Relaxed structures: amorphous SiO2/HfO2 with an oxide layer of 50% Mo and 50% V

Each slab has the added oxide between SiO2 below and HfO2 above. Learned potentials melted, quenched and relaxed it. DFT then relaxed only its middle, for up to 12 steps.

A slab (Hf24Mo4O118Si24V4), relaxed in r2SCAN:
174
Lattice="10.5 0 0 0 10.5 0 0 0 30" pbc="T T F"
O 7.79 6.24 5.024
O 10.41 6.859 5.014
O 4.939 6.402 5.076
O 6.233 4.165 5.249
O 9.533 4.225 5.355
O 2.525 7.428 5.399
O 0.733 9.463 5.386
O 2.498 0.951 5.564
O 7.831 2.153 5.646
Si 6.339 5.727 5.58
Si 9.263 5.832 5.607
O 10.414 1.648 5.671
Si 0.988 7.881 5.735
O 5.089 1.95 5.808
Si 1.001 0.464 6.012
Si 6.422 2.822 6.117
Si 9.294 2.764 6.08
Si 3.802 6.824 6.191
Si 3.625 1.691 6.476
O 2.949 3.075 6.963
O 3.467 5.588 7.225
O 6.349 5.993 7.186
O 9.305 6.053 7.231
O 4.55 7.909 7.156
O 0.857 7.606 7.337
O 0.977 0.293 7.618
O 1.061 4.887 7.574
O 3.947 0.714 7.709
O 9.174 3.035 7.704
O 6.599 3.22 7.704
O 7.126 8.416 7.661
Si 2.572 4.368 7.837
Si 5.906 7.375 7.891
Si 0.24 6.236 7.967
O 9.079 9.995 8.35
O 6.504 0.295 8.454
Si 7.905 3.385 8.681
Si 7.565 9.588 8.68
Si 4.971 0.548 8.92
Si 0.052 10.424 8.87
O 2.686 3.952 9.413
O 8.072 4.828 9.474
O 0.316 6.406 9.549
O 5.662 7.172 9.474
O 10.378 1.223 9.804
O 0.792 9.291 9.757
O 4.456 9.777 9.774
O 4.892 1.854 9.868
O 7.775 2.34 9.913
O 7.435 9.007 10.202
Si 6.435 7.829 10.744
Si 2.356 3.75 11.007
Si 8.156 5.299 11.055
Si 0.523 6.208 11.144
Si 1.161 9.136 11.33
Si 0.093 1.459 11.385
O 1.211 2.651 11.431
O 7.308 6.637 11.39
Si 4.203 9.561 11.364
Si 4.781 1.947 11.484
Si 7.731 2.514 11.528
O 1.79 5.222 11.477
O 9.66 5.495 11.605
O 2.742 8.956 11.601
O 3.744 3.202 11.732
O 0.584 7.691 11.814
O 5.37 8.492 11.788
O 7.61 4.071 11.935
O 0.606 0.026 12.025
O 4.206 0.534 12.058
O 9.148 1.872 12.052
O 6.305 1.956 12.087
O 4.71 9.421 14.583
O 0.943 5.912 14.731
O 8.681 0.613 14.95
O 6.468 5.043 14.862
O 6.514 7.756 15.895
V 5.318 9.136 16
Mo 6.149 5.979 16.214
V 0.727 5.805 16.285
O 6.355 0.03 16.528
Mo 8.013 0.872 16.463
O 4.453 6.016 16.568
O 0.188 3.842 16.651
O 8.019 2.641 16.804
O 5.298 2.839 16.808
O 9.377 5.975 16.929
O 4.054 8.593 17.029
O 2.197 5.37 17.138
O 0.967 7.473 17.052
O 1.178 1.26 17.185
O 9.103 0.143 17.653
O 6.929 5.276 17.738
O 2.946 3.049 17.78
Mo 1.091 2.793 17.852
Hf 8.85 4.183 17.918
Hf 2.971 7.071 17.931
V 4.581 2.503 18.159
O 3.53 0.735 18.415
Hf 10.046 7.054 18.61
O 9.97 2.417 18.734
O 5.801 1.255 18.927
O 10.244 5.108 19.155
O 5.007 3.776 19.41
O 4.54 6.679 19.441
O 1.481 6.771 19.431
O 2.696 8.824 19.394
O 10.405 8.895 19.36
O 8.095 6.904 19.542
Hf 9.77 0.319 19.701
O 7.872 4.097 19.71
O 7.812 9.581 19.71
O 1.493 3.401 19.827
V 3.123 10.462 19.8
Hf 6.421 5.651 19.873
O 8.078 1.4 20.037
O 1.351 0.496 20.138
O 4.86 9.752 20.204
Mo 6.507 0.31 20.317
Hf 1.045 5.327 20.823
O 3.441 1.546 21.004
Hf 1.149 8.422 21.07
O 10.187 6.958 21.238
Hf 4.308 7.89 21.202
Hf 8.209 8.142 21.21
Hf 8.386 2.979 21.285
Hf 4.656 3.129 21.319
O 6.292 7.128 21.316
O 10.035 1.719 21.372
Hf 1.473 2.235 21.407
O 6.249 1.733 21.515
O 2.594 6.879 21.554
O 6.314 4.405 21.678
O 9.83 9.542 21.682
O 2.822 4.1 21.759
O 9.99 4.27 21.758
O 2.877 9.476 21.765
O 6.702 9.649 21.827
O 1.164 3.08 23.38
O 4.662 3.079 23.38
O 8.162 3.079 23.381
O 1.161 8.329 23.381
O 4.663 8.329 23.383
O 8.162 8.329 23.383
O 1.164 0.354 23.576
O 4.665 0.354 23.575
O 8.162 0.353 23.58
O 1.166 5.605 23.573
O 4.662 5.604 23.576
O 8.164 5.603 23.579
Hf 2.914 4.49 23.865
Hf 6.412 4.491 23.864
Hf 9.914 4.491 23.864
Hf 2.913 9.741 23.865
Hf 6.413 9.74 23.869
Hf 9.913 9.74 23.867
Hf 1.165 1.827 24.963
Hf 4.664 1.825 24.963
Hf 8.163 1.825 24.965
Hf 1.165 7.074 24.963
Hf 4.663 7.075 24.965
Hf 8.164 7.075 24.965
O 2.913 3.118 25.336
O 6.409 3.117 25.335
O 9.914 3.117 25.334
O 2.909 8.368 25.335
O 6.413 8.367 25.34
O 9.913 8.365 25.338
O 2.915 0.678 25.389
O 6.412 0.678 25.394
O 9.914 0.678 25.39
O 2.914 5.927 25.392
O 6.412 5.928 25.389
O 9.916 5.925 25.389

A slab (Hf24Mo4O118Si24V4), relaxed in r2SCAN:
174
Lattice="10.5 0 0 0 10.5 0 0 0 30" pbc="T T F"
O 7.074 5.351 5.093
O 8.519 3.264 5.163
O 4.987 6.878 5.253
O 9.658 9.838 5.284
O 0.181 1.954 5.432
O 0.359 4.674 5.444
O 5.812 2.971 5.531
O 2.232 6.563 5.522
O 10.15 7.222 5.455
O 7.643 7.976 5.533
O 3.707 4.437 5.567
Si 6.57 6.749 5.743
Si 7.146 3.866 5.761
Si 9.993 3.36 5.855
Si 3.713 6.039 5.915
Si 0.732 6.16 6.024
Si 9.18 8.419 5.96
Si 0.029 0.477 6.083
O 3.584 1.677 6.176
Si 4.358 3.107 6.264
O 1.559 10.446 6.292
Si 2.772 0.63 7.134
O 6.54 6.491 7.331
O 7.267 3.893 7.386
O 9.779 0.637 7.528
O 9.819 3.483 7.466
O 3.912 6.239 7.519
O 9.44 8.628 7.579
O 0.684 6.24 7.654
O 3.672 9.899 7.736
O 4.418 3.445 7.835
Si 8.556 4.02 8.341
Si 5.299 6.483 8.343
O 2.139 1.494 8.362
Si 9.726 9.904 8.604
O 8.817 5.601 8.664
O 5.244 7.96 8.948
Si 10.29 6.23 9.014
Si 4.179 9.166 9.052
Si 4.386 3.911 9.38
O 5.324 5.262 9.437
O 8.41 9.985 9.535
O 0.595 10.151 9.481
Si 1.389 1.076 9.746
O 8.448 3.235 9.751
O 2.842 8.609 9.757
O 2.879 4.18 9.926
O 10.19 7.623 9.893
O 0.578 5.269 10.041
O 4.968 10.209 9.984
O 0.244 2.089 10.252
O 4.814 2.682 10.367
O 2.588 1.082 10.852
Si 9.31 2.488 10.909
Si 1.959 5.117 10.862
O 2.847 6.432 11.143
Si 8.231 10.162 11.143
Si 2.83 8.033 11.271
O 8.438 1.233 11.447
Si 3.934 1.826 11.441
Si 10.356 8.064 11.472
Si 5.241 9.848 11.559
O 6.828 9.565 11.694
O 9.434 9.329 11.824
O 1.381 8.406 11.905
O 4.172 8.667 11.968
O 4.865 0.761 12.232
O 9.629 3.38 12.217
O 1.488 4.572 12.303
O 9.764 6.818 12.354
O 3.466 2.767 12.689
O 4.859 6.043 13.121
Si 0.302 3.928 13.19
O 7.465 6.533 13.804
V 9.169 6.521 13.982
O 1.054 2.782 14.094
V 2.786 2.345 14.248
O 10.093 5.018 14.186
V 5.788 5.986 14.386
O 5.406 9.534 14.405
O 3.124 0.71 14.685
O 9.709 7.965 14.726
O 5.979 4.339 14.777
O 2.612 8.371 15.153
O 3.582 3.231 15.332
O 9.252 1.753 15.443
V 4.607 10.383 15.479
O 4.924 6.779 15.759
O 5.581 1.231 15.95
O 8.676 6.189 16.104
O 2.271 5.983 16.264
Hf 5.737 3.172 16.393
Mo 3.229 7.365 16.364
Mo 9.213 7.756 16.659
Mo 10.116 1.871 16.884
O 8.007 9.032 16.877
O 4.377 9.373 16.898
O 7.471 3.716 17.047
O 0.623 3.357 17.089
O 0.435 8.189 17.096
O 0.622 0.45 17.183
O 4.415 4.25 17.488
O 2.861 7.866 18.306
O 9.059 2 18.396
O 8.954 7.343 18.517
O 5.765 2.62 18.703
Hf 0.98 9.33 18.697
O 6.046 7.885 18.78
O 2.774 2.775 18.912
O 2.674 10.423 18.891
O 6.137 10.429 18.866
Hf 7.77 3.868 18.986
Hf 1.011 4.008 19.009
O 9.612 4.811 18.959
O 2.65 5.217 18.955
Hf 4.443 9.23 18.998
Hf 7.722 9.079 19.094
O 9.586 9.984 19.081
O 6.05 5.043 19.157
Mo 4.316 3.954 19.263
O 0.788 7.748 20.028
O 0.667 2.449 20.219
Hf 9.528 1.126 20.321
Hf 6.088 1.326 20.33
Hf 9.521 6.436 20.296
Hf 2.535 6.695 20.301
Hf 2.561 1.309 20.351
Hf 6.094 6.641 20.374
O 7.822 2.465 20.474
O 4.239 7.79 20.531
O 4.395 2.63 20.679
O 7.839 7.768 20.661
O 0.888 0.015 20.769
O 4.345 0.044 20.761
O 4.263 5.229 20.768
O 7.863 5.245 20.787
O 0.848 5.288 20.788
O 7.777 10.459 20.796
O 6.072 6.394 22.449
O 9.573 6.395 22.449
O 2.568 1.147 22.452
O 6.073 1.144 22.452
O 9.571 1.147 22.455
O 2.567 6.398 22.454
O 2.571 3.868 22.648
O 6.071 3.867 22.642
O 6.072 9.116 22.645
O 9.57 9.118 22.646
O 9.572 3.867 22.651
O 2.57 9.12 22.651
Hf 0.822 4.983 22.937
Hf 4.321 4.982 22.933
Hf 7.822 4.981 22.932
Hf 0.819 10.234 22.938
Hf 4.322 10.232 22.934
Hf 7.821 10.233 22.936
Hf 2.571 2.396 24.038
Hf 6.071 2.396 24.035
Hf 9.57 2.396 24.041
Hf 2.57 7.646 24.039
Hf 6.072 7.644 24.035
Hf 9.57 7.645 24.035
O 0.821 1.101 24.412
O 4.32 1.099 24.406
O 7.821 1.101 24.411
O 4.323 6.348 24.407
O 0.819 6.351 24.412
O 7.822 6.35 24.405
O 0.821 3.544 24.465
O 4.322 3.541 24.46
O 7.817 3.544 24.462
O 0.818 8.793 24.463
O 4.322 8.791 24.461
O 7.82 8.792 24.462

A slab (Hf24Mo4O118Si24V4), relaxed in r2SCAN:
174
Lattice="10.5 0 0 0 10.5 0 0 0 30" pbc="T T F"
O 1.726 0.815 5.114
O 8.563 4.352 5.167
O 8.873 7.211 5.247
O 9.904 9.843 5.235
O 4.494 1.259 5.313
O 7.326 1.817 5.438
O 9.898 2.016 5.472
O 2.766 3.223 5.495
O 5.592 3.574 5.719
Si 0.227 0.651 5.776
Si 2.967 1.622 5.806
Si 8.208 5.837 5.823
O 6.58 5.995 5.776
Si 8.563 2.838 5.853
Si 5.797 2.002 5.981
O 1.761 5.754 6
Si 9.53 8.482 6.062
Si 2.728 4.519 6.449
Si 5.654 4.928 6.584
O 0.451 7.987 6.616
O 4.114 5.325 6.71
Si 1.43 6.865 7.151
O 8.553 8.902 7.276
O 0.432 0.506 7.392
O 2.876 1.287 7.4
O 8.64 5.703 7.394
O 8.455 3.114 7.467
O 5.712 1.647 7.551
O 2.737 7.598 7.781
O 2.188 3.916 7.864
O 6.353 4.644 8.031
Si 7.969 4.474 8.241
Si 1.719 0.686 8.375
O 0.811 6.047 8.403
O 6.681 10.021 8.694
Si 8.082 9.222 8.773
Si 6.123 1.004 8.941
O 2.302 9.851 9.014
Si 1.87 4.941 9.097
Si 2.627 8.328 9.244
O 7.353 1.867 9.524
O 3.315 5.576 9.541
O 7.863 7.828 9.545
O 1.362 1.628 9.616
O 9.041 10.269 9.611
O 8.424 4.463 9.771
O 4.967 0.94 10.042
O 3.965 8.04 10.081
O 1.448 7.796 10.335
Si 8.424 1.069 10.422
O 1.334 4.101 10.364
O 5.828 6.364 10.468
Si 4.224 6.488 10.535
Si 1.777 2.598 10.832
Si 7.141 7.239 10.875
O 9.423 2.117 11.052
O 3.36 2.516 11.151
Si 8.316 4.638 11.384
Si 4.427 1.346 11.505
O 8.17 6.237 11.594
O 7.502 0.475 11.65
O 6.833 8.484 11.875
O 6.995 3.889 11.951
O 3.675 6.204 12.008
Mo 0.963 8.319 12.043
O 0.952 10.019 11.964
O 3.811 10.489 12.143
O 9.483 8.661 12.242
O 1.169 2.173 12.275
O 9.584 4.221 12.308
O 5.472 1.905 12.606
V 10.023 2.229 12.835
Mo 8.079 9.612 12.758
Si 6.01 3.347 13.11
O 0.405 6.867 13.059
O 2.525 8.372 13.075
O 9.391 0.728 13.287
O 4.697 4.228 13.328
Si 3.529 5.317 13.352
Si 3.561 9.581 13.442
O 2.079 4.695 13.531
O 6.356 6.794 13.743
Hf 0.175 5.061 13.971
O 4.843 8.857 14.16
O 10.242 3.039 14.319
O 7.632 9.467 14.388
O 6.796 3.334 14.549
O 3.867 6.308 14.64
O 8.613 5.364 14.799
O 3.18 10.451 14.771
V 5.4 7.067 14.96
V 7.43 4.604 15.644
O 0.565 5.649 15.833
O 6.206 5.747 16.031
Mo 4.567 9.895 16.018
O 5.717 0.603 16.051
O 0.288 8.871 16.087
O 0.923 1.079 16.316
O 5.441 8.316 16.423
Hf 0.373 7.02 17.074
Mo 0.184 10.321 17.113
O 8.059 4.08 17.176
O 3.481 10.189 17.424
O 9 0.259 17.562
O 8.976 7.249 17.633
O 2.437 7.64 17.608
O 0.982 9.704 18.717
O 4.468 1.873 18.802
O 1.581 1.951 18.947
O 0.945 6.259 18.892
O 6.515 5.723 18.98
O 6.543 9.305 19.005
Hf 7.708 7.468 19.1
Hf 3.03 0.626 19.185
O 7.206 2.239 19.24
Hf 7.912 4.168 19.185
Hf 7.934 0.343 19.347
V 2.542 7.463 19.258
O 3.687 6.337 19.661
O 9.777 3.771 19.805
O 3.471 8.916 19.809
O 8.908 8.91 19.985
O 8.789 6.054 20.138
O 9.594 0.816 20.39
Hf 0.535 2.323 20.505
Hf 5.402 2.265 20.48
Hf 5.335 5.526 20.635
Hf 0.169 5.582 20.575
Hf 0.184 9.489 20.639
O 4.307 3.897 20.704
Hf 5.338 9.359 20.658
O 4.232 0.577 20.896
O 1.257 7.618 20.921
O 6.833 4.068 21.039
O 6.333 7.525 21.015
O 6.753 0.405 21.072
O 1.548 0.479 21.091
O 1.409 4.072 21.142
O 0.268 2.276 22.725
O 5.518 2.276 22.731
O 0.266 5.777 22.726
O 5.515 5.779 22.731
O 0.265 9.276 22.726
O 5.514 9.277 22.732
O 2.796 2.277 22.925
O 8.045 2.278 22.928
O 2.794 5.777 22.925
O 8.043 5.78 22.929
O 2.793 9.277 22.926
O 8.042 9.278 22.929
Hf 1.682 0.527 23.209
Hf 6.932 0.528 23.217
Hf 1.683 4.025 23.21
Hf 6.933 4.028 23.215
Hf 1.681 7.526 23.21
Hf 6.93 7.528 23.218
Hf 4.268 2.276 24.315
Hf 9.52 2.277 24.313
Hf 4.266 5.775 24.315
Hf 9.519 5.777 24.313
Hf 4.265 9.276 24.316
Hf 9.519 9.277 24.313
O 0.314 0.528 24.681
O 3.121 0.528 24.738
O 5.562 0.526 24.688
O 8.373 0.528 24.741
O 0.314 4.025 24.68
O 3.122 4.027 24.739
O 5.563 4.026 24.685
O 8.375 4.029 24.741
O 0.314 7.527 24.683
O 3.121 7.527 24.737
O 5.562 7.527 24.69
O 8.374 7.529 24.742

A slab (Hf24Mo4O118Si24V4), relaxed in r2SCAN:
174
Lattice="10.5 0 0 0 10.5 0 0 0 30" pbc="T T F"
O 0.976 9.902 5.144
O 9.453 1.031 5.152
O 2.692 1.472 5.164
O 3.424 9.337 5.337
O 3.265 4.152 5.386
O 4.354 6.725 5.41
O 9.105 8.671 5.35
O 8.498 3.562 5.533
Si 9.963 10.041 5.663
O 0.69 3.065 5.782
O 5.934 4.643 5.822
Si 2.359 10.477 5.759
Si 9.647 2.476 5.947
Si 2.338 2.895 5.914
O 8.193 6.123 5.877
Si 4.397 5.188 6.024
Si 4.208 8.184 6.157
Si 7.524 4.675 6.261
O 5.645 8.907 6.435
Si 8.807 7.499 6.483
O 10.143 7.243 7.347
O 9.979 10.101 7.285
O 2.252 0.192 7.391
O 9.347 2.107 7.51
O 2.799 2.696 7.471
O 3.351 7.867 7.51
O 7.481 0.161 7.637
O 3.961 5.355 7.593
O 7.769 8.031 7.59
Si 6.704 9.219 7.62
O 7.533 4.379 7.848
Si 9.003 0.622 8.067
Si 2.952 1.328 8.335
Si 3.072 6.487 8.345
O 1.5 6.109 8.478
O 4.458 0.77 8.599
Si 0.111 6.801 8.805
O 5.782 9.065 8.953
Si 8.032 4.964 9.296
O 9.489 5.735 9.326
O 9.629 0.673 9.587
O 1.858 1.46 9.585
O 3.064 9.396 9.628
Si 4.601 9.961 9.588
O 0.607 8.068 9.717
O 3.61 6.48 9.883
O 6.988 6.027 9.955
O 8.007 3.633 10.226
Si 0.506 1.044 10.424
Si 1.794 8.873 10.493
O 5.072 10.244 11.075
O 0.954 10.114 11.203
O 6.103 2.06 11.352
O 0.151 2.182 11.514
Si 3.7 6.841 11.457
Si 7.16 3.244 11.571
Si 6.609 6.071 11.55
O 2.571 8.032 11.641
O 5.305 7.026 11.746
O 6.285 4.542 11.993
Si 5.459 0.84 12.193
O 10.005 4.697 12.302
O 7.922 6.473 12.417
O 10.345 7.394 12.423
O 8.281 2.774 12.638
Si 9.875 3.094 12.637
O 3.199 5.802 12.616
Si 9.456 6.13 12.868
O 4.066 1.196 12.953
O 6.514 0.258 13.24
O 8.87 9.716 13.28
Hf 0.187 9.034 13.483
O 4.189 9.089 13.494
O 1.747 10.342 13.904
O 10.464 2.739 14.094
Si 7.572 10.04 14.233
O 1.659 7.559 14.34
Mo 3.501 10.399 14.297
Mo 2.833 6.255 14.419
O 9.588 6 14.508
O 4.516 4.022 14.552
O 6.796 8.806 15.046
O 2.044 5.009 15.243
O 4.812 1.287 15.333
O 9.965 8.661 15.348
O 4.185 6.909 15.376
O 8.12 0.438 15.46
V 0.514 2.303 15.741
O 2.33 2.346 15.71
Mo 4.1 2.858 15.726
V 9.824 7.056 15.901
O 3.653 9.653 15.952
O 0.198 0.787 16.112
Hf 5.264 8.426 16.382
O 7.484 4.216 16.55
O 8.337 7.004 16.737
O 10.434 3.261 17.016
O 0.493 6.689 17.025
Hf 8.156 9.924 17.154
O 4.669 3.417 17.299
O 6.137 10.061 17.285
O 6.051 6.747 17.426
Mo 7.516 5.44 17.687
O 9.689 8.812 18.154
O 8.751 0.739 18.436
O 4.481 8.483 18.398
O 9.135 5.337 18.591
O 6.282 1.63 18.955
O 0.863 1.564 19.074
Hf 10.407 3.459 19.079
O 6.468 4.916 19.061
O 1.114 5.166 19.061
Hf 0.028 6.981 19.113
O 7.102 8.819 19.122
Hf 5.189 10.367 19.149
O 3.798 1.398 19.178
O 3.999 5.195 19.291
Hf 5.163 6.812 19.333
O 1.366 8.651 19.303
Hf 4.981 3.231 19.423
Hf 10.295 10.292 19.403
O 8.896 2.931 20.117
O 8.961 7.52 20.407
Hf 2.292 1.62 20.543
Hf 7.549 1.584 20.516
Hf 2.411 5.118 20.586
O 3.431 7.201 20.63
O 3.487 9.84 20.564
V 7.692 8.576 20.692
O 3.46 3.31 20.773
V 2.399 8.59 20.756
O 8.754 10.167 20.773
O 1.028 3.378 20.908
O 6.256 7.251 20.945
O 6.176 3.08 21.02
O 0.98 6.819 20.989
O 6.153 10.359 20.951
O 1.055 10.388 21.064
O 2.163 8.611 22.648
O 2.164 1.612 22.653
O 7.415 1.611 22.654
O 2.164 5.106 22.651
O 7.414 5.108 22.655
O 7.412 8.609 22.653
O 4.886 1.607 22.842
O 10.137 1.615 22.849
O 4.886 5.104 22.847
O 10.135 5.11 22.846
O 4.885 8.605 22.845
O 10.135 8.611 22.849
Hf 0.754 3.362 23.137
Hf 6.004 3.356 23.135
Hf 0.749 6.86 23.132
Hf 6 6.856 23.136
Hf 0.751 10.362 23.135
Hf 6.002 10.357 23.135
Hf 3.418 1.606 24.236
Hf 8.667 1.611 24.24
Hf 3.415 5.104 24.236
Hf 8.666 5.108 24.239
Hf 3.413 8.605 24.233
Hf 8.663 8.609 24.238
O 2.123 3.36 24.612
O 7.372 3.359 24.612
O 2.119 6.861 24.604
O 7.369 6.862 24.611
O 2.12 10.357 24.608
O 7.37 10.36 24.61
O 4.565 3.353 24.661
O 9.815 3.362 24.665
O 4.56 6.854 24.66
O 9.811 6.858 24.661
O 4.562 10.356 24.657
O 9.812 10.361 24.66

A slab (Hf24Mo4O118Si24V4), relaxed in r2SCAN:
174
Lattice="10.5 0 0 0 10.5 0 0 0 31" pbc="T T F"
O 9.097 1.572 5.492
O 8.231 4.339 5.581
O 7.171 6.848 5.582
O 8.261 9.441 5.638
O 0.413 10.182 5.881
Si 9.341 0.075 6.143
O 3.192 10.084 6.233
Si 8.939 3.014 6.284
O 5.529 4.785 6.253
Si 7.1 5.345 6.263
Si 7.196 8.347 6.27
O 5.653 8.899 6.288
O 5.599 0.946 6.466
O 2.897 3.779 6.705
O 10.487 3.394 6.795
Si 4.717 10.113 6.853
Si 1.708 10.411 6.865
O 1.726 1.472 7.304
O 7.702 2.66 7.308
Si 4.393 4.19 7.311
Si 1.526 3.075 7.369
Si 6.295 1.896 7.605
O 9.164 0.213 7.761
O 7.541 5.536 7.822
O 7.702 8.119 7.799
O 5.116 2.912 8.007
O 1.435 9.415 8.121
O 4.138 5.215 8.544
O 4.487 10.1 8.462
O 6.744 0.899 8.796
Si 7.386 6.855 8.766
O 1.603 3.578 8.902
Si 8.28 0.438 9.081
O 5.848 6.997 9.265
Si 1.485 9.205 9.711
O 9.069 1.679 9.757
Si 4.997 5.735 9.811
O 8.39 6.626 9.988
O 8.174 9.717 10.134
Si 4.325 9.954 10.081
O 6.102 4.591 10.169
O 0.615 7.95 10.19
O 3.017 8.988 10.219
Si 1.454 3.969 10.436
O 0.779 10.484 10.432
O 1.331 5.554 10.496
O 5.651 9.37 10.79
O 3.933 0.75 11.018
O 0.035 3.455 11.018
Si 9.298 2.438 11.145
O 4.154 6.207 11.109
O 2.803 3.482 11.209
Si 0.775 6.809 11.318
Si 7.153 9.393 11.367
O 7.865 3.036 11.57
Si 6.71 4.162 11.614
Si 8.333 6.645 11.617
Si 0.445 0.17 12.003
O 7.541 7.98 12.02
O 9.874 6.556 12.078
O 9.849 1.365 12.246
O 7.447 5.454 12.244
O 5.393 3.687 12.397
O 1.946 7.141 12.385
Si 3.774 3.612 12.535
Si 3.405 6.454 12.549
Si 3.407 0.765 12.581
O 7.441 10.437 12.577
O 1.833 0.469 12.71
O 10.123 9.472 12.736
O 3.592 2.204 13.294
O 3.299 4.988 13.251
O 4.155 10.114 13.435
O 4.219 7.468 13.514
Mo 8.8 10.261 13.906
O 8.31 1.297 14.747
V 3.981 8.814 14.652
O 10.33 3.165 14.759
O 8.329 8.965 14.831
O 0.002 0.31 14.982
O 8.872 5.84 15.134
O 2.389 9.4 15.256
O 5.459 9.111 15.419
V 9.841 1.956 15.631
O 3.88 7.489 16.153
O 4.399 4.21 16.342
Mo 1.447 10.468 16.588
Mo 8.239 5.998 16.684
O 7.126 7.441 16.744
O 0.668 1.67 16.859
V 5.322 7.912 16.917
O 8.662 2.494 17.025
O 7.044 4.679 16.962
O 7.367 0.093 17.141
O 2.878 0.409 17.332
V 5.262 4.414 17.629
O 0.541 9.51 17.777
O 9.595 6.003 17.859
Mo 7.546 1.491 18.028
O 5.971 2.519 17.996
O 5.241 6.209 17.974
O 5.076 9.097 18.027
O 4.161 4.129 19.114
O 8.923 1.204 19.344
O 6.517 0.776 19.732
O 9.233 7.821 19.737
O 4.006 0.763 19.844
O 1.153 4.239 19.757
O 9.16 4.197 19.785
O 1.223 7.665 19.776
O 1.02 0.801 19.907
O 6.429 4.349 19.914
Hf 10.275 6.004 19.904
O 3.976 7.776 19.918
O 6.478 7.795 19.916
Hf 0.079 9.354 19.915
Hf 5.142 2.5 20.055
Hf 10.398 2.592 20.14
Hf 5.235 6.119 20.112
Hf 5.08 9.487 20.144
Hf 2.533 0.777 21.287
Hf 7.804 0.813 21.347
Hf 2.404 4.298 21.326
Hf 7.817 4.304 21.335
Hf 2.529 7.711 21.319
Hf 7.874 7.853 21.296
O 8.998 9.709 21.283
O 3.615 2.658 21.389
O 3.679 5.841 21.397
O 8.933 6.051 21.454
O 8.97 2.479 21.608
O 3.636 9.534 21.604
O 6.374 2.487 21.735
O 1.117 6.003 21.75
O 1.153 9.439 21.694
O 1.123 2.562 21.792
O 6.434 6.065 21.811
O 6.43 9.604 21.767
O 2.292 0.779 23.432
O 7.543 0.787 23.439
O 2.294 4.283 23.434
O 7.544 4.277 23.439
O 2.293 7.781 23.438
O 7.543 7.781 23.438
O 5.016 0.782 23.628
O 10.264 0.781 23.628
O 5.016 4.28 23.632
O 10.266 4.282 23.63
O 5.017 7.78 23.633
O 10.264 7.782 23.632
Hf 0.88 2.532 23.914
Hf 6.133 2.531 23.924
Hf 0.881 6.032 23.92
Hf 6.13 6.03 23.922
Hf 0.881 9.531 23.918
Hf 6.13 9.533 23.92
Hf 3.544 0.78 25.018
Hf 8.796 0.781 25.023
Hf 3.544 4.279 25.02
Hf 8.796 4.28 25.023
Hf 3.545 7.78 25.021
Hf 8.795 7.781 25.022
O 2.25 2.532 25.388
O 4.691 2.529 25.447
O 7.501 2.534 25.402
O 9.944 2.53 25.443
O 2.25 6.031 25.395
O 4.692 6.029 25.446
O 7.501 6.032 25.395
O 9.942 6.031 25.446
O 2.25 9.535 25.393
O 4.691 9.53 25.444
O 7.5 9.535 25.393
O 9.942 9.531 25.446
